Relaxed structures: I-42m V3S(110) on Pm-3m MgAg(110)

2 cells of V3S(110) on 4 of MgAg(110), with [001] along [1-10]; the film is strained by +2.8% and −0.9% in the plane and −0.8% along its normal. The learned potential PET-MAD placed the film on the substrate, for up to three pairs of terminations. DFT then relaxed up to 6 Å on each side of the interface, with the rest of the substrate held and the rest of the film rigid, and the same atoms of each slab alone.

The interface (20 Ag, 20 Mg, 16 S and 48 V atoms), relaxed in r2SCAN+rVV10:
104
Lattice="0 4.6468 0 -13.1432 0 0 0 0 36" pbc="T T F"
Mg -9.856 0.001 6.575
Mg -6.571 0.001 6.575
Mg -3.285 0.001 6.575
Mg 0.001 0.001 6.575
Ag -11.499 2.325 6.792
Ag -8.213 2.325 6.792
Ag -4.927 2.325 6.792
Ag -1.642 2.325 6.792
Ag -11.5 4.645 8.932
Ag -8.215 4.645 8.932
Ag -4.929 4.645 8.932
Ag -1.643 4.645 8.932
Mg -9.857 2.321 9.007
Mg -6.571 2.321 9.007
Mg -3.285 2.321 9.007
Mg 0.001 2.321 9.007
Mg -9.857 0 11.271
Mg -6.572 0 11.271
Mg -3.286 0 11.271
Mg 0 0 11.271
Ag -11.5 2.323 11.271
Ag -8.214 2.323 11.271
Ag -4.929 2.323 11.271
Ag -1.643 2.323 11.271
Mg -3.31 2.312 13.493
Ag -8.233 0.039 13.573
Ag -4.911 0.011 13.557
Mg -13.118 2.317 13.573
Mg -6.609 2.345 13.641
Mg -9.821 2.361 13.712
Ag -11.516 4.644 13.717
Ag -1.619 4.616 13.661
Ag -1.729 2.204 15.681
Mg -6.457 0.04 15.808
Ag -4.837 2.28 15.8
Ag -11.575 2.382 15.896
Mg -9.798 0.146 15.971
Mg -3.272 4.514 15.964
Mg -0.096 0.006 16.169
Ag -8.004 2.482 16.358
V -3.53 1.387 18.345
V -1.151 2.317 18.251
V -5.425 3.537 18.33
V -7.757 4.607 18.292
V -10.118 3.454 18.419
V -11.942 1.268 18.459
S -5.825 1.213 18.739
S -3.069 3.681 18.665
S -9.669 1.154 18.768
S -12.408 3.589 18.763
V -1.163 0.172 19.364
V -7.751 2.412 19.376
V -6.539 0.002 20.696
V -11.693 0.081 20.703
V -3.803 0.067 20.655
V -13.136 2.377 20.711
V -10.336 2.384 20.687
V -5.144 2.376 20.679
V -2.401 2.385 20.666
V -8.938 4.642 20.718
V -1.195 0.167 21.855
V -7.756 2.449 21.874
S -9.658 1.247 22.6
S -5.857 1.253 22.585
S -12.447 3.605 22.602
S -3.083 3.591 22.578
V -11.995 1.265 23.025
V -3.523 1.259 23.013
V -10.101 3.564 23.028
V -5.42 3.57 23.019
V -7.756 0.123 23.337
V -1.185 2.446 23.337
V -1.189 0.121 24.632
V -7.761 2.445 24.632
V -10.098 1.246 24.928
V -5.444 1.275 24.927
V -12.015 3.599 24.927
V -3.527 3.569 24.928
S -12.457 1.286 25.317
S -3.082 1.263 25.323
S -9.654 3.586 25.323
S -5.886 3.609 25.317
V -7.77 0.19 26.049
V -1.199 2.514 26.049
V -10.33 0.025 27.249
V -5.191 0.031 27.241
V -3.758 2.348 27.249
V -11.763 2.354 27.241
V -13.104 0.087 27.256
V -2.419 0.084 27.259
V -8.991 2.407 27.259
V -6.532 2.41 27.256
V -7.759 0.15 28.484
V -1.187 2.474 28.484
V -10.142 1.288 29.281
V -5.372 1.281 29.274
V -11.944 3.605 29.274
V -3.57 3.612 29.281
S -12.475 1.316 29.425
S -3.042 1.323 29.444
S -9.614 3.646 29.444
S -5.903 3.639 29.425
V -7.76 2.268 29.56
V -1.189 4.592 29.56

The strained slab of I-42m V3S(110) alone (16 S and 48 V atoms), relaxed in r2SCAN+rVV10:
64
Lattice="0 4.6468 0 -13.1432 0 0 0 0 25.6" pbc="T T F"
S -9.629 1.252 7.345
S -5.895 1.259 7.327
V -1.189 2.232 7.266
S -12.467 3.582 7.327
S -3.057 3.576 7.345
V -7.76 4.556 7.266
V -11.946 1.208 7.371
V -3.578 1.202 7.377
V -10.15 3.526 7.377
V -5.375 3.532 7.371
V -1.189 0.107 8.244
V -7.76 2.43 8.244
V -8.972 0.039 9.501
V -6.544 0.042 9.495
V -3.764 0.049 9.477
V -11.751 0.053 9.47
V -13.116 2.365 9.495
V -10.336 2.373 9.477
V -5.179 2.376 9.47
V -2.4 2.363 9.501
V -1.186 0.15 10.704
V -7.758 2.474 10.704
S -9.644 1.261 11.417
S -5.866 1.264 11.408
S -12.438 3.588 11.408
S -3.073 3.585 11.417
V -11.992 1.254 11.838
V -3.525 1.252 11.843
V -10.097 3.575 11.843
V -5.42 3.578 11.838
V -7.751 0.118 12.16
V -1.18 2.442 12.16
V -1.185 0.117 13.454
V -7.756 2.441 13.454
V -10.093 1.241 13.75
V -5.439 1.271 13.749
V -12.011 3.594 13.749
V -3.522 3.565 13.75
S -12.452 1.281 14.139
S -3.078 1.258 14.145
S -9.649 3.582 14.145
S -5.881 3.605 14.139
V -7.765 0.186 14.871
V -1.194 2.509 14.871
V -10.325 0.02 16.071
V -5.186 0.027 16.063
V -13.099 0.083 16.079
V -2.414 0.079 16.081
V -3.753 2.344 16.071
V -11.758 2.35 16.063
V -8.986 2.402 16.081
V -6.527 2.406 16.079
V -7.754 0.146 17.306
V -1.182 2.469 17.306
V -10.137 1.284 18.104
V -5.367 1.277 18.096
V -11.939 3.6 18.096
V -3.565 3.607 18.104
S -12.47 1.311 18.247
S -5.898 3.634 18.247
S -3.037 1.318 18.266
S -9.609 3.642 18.266
V -7.755 2.264 18.383
V -1.184 4.587 18.383
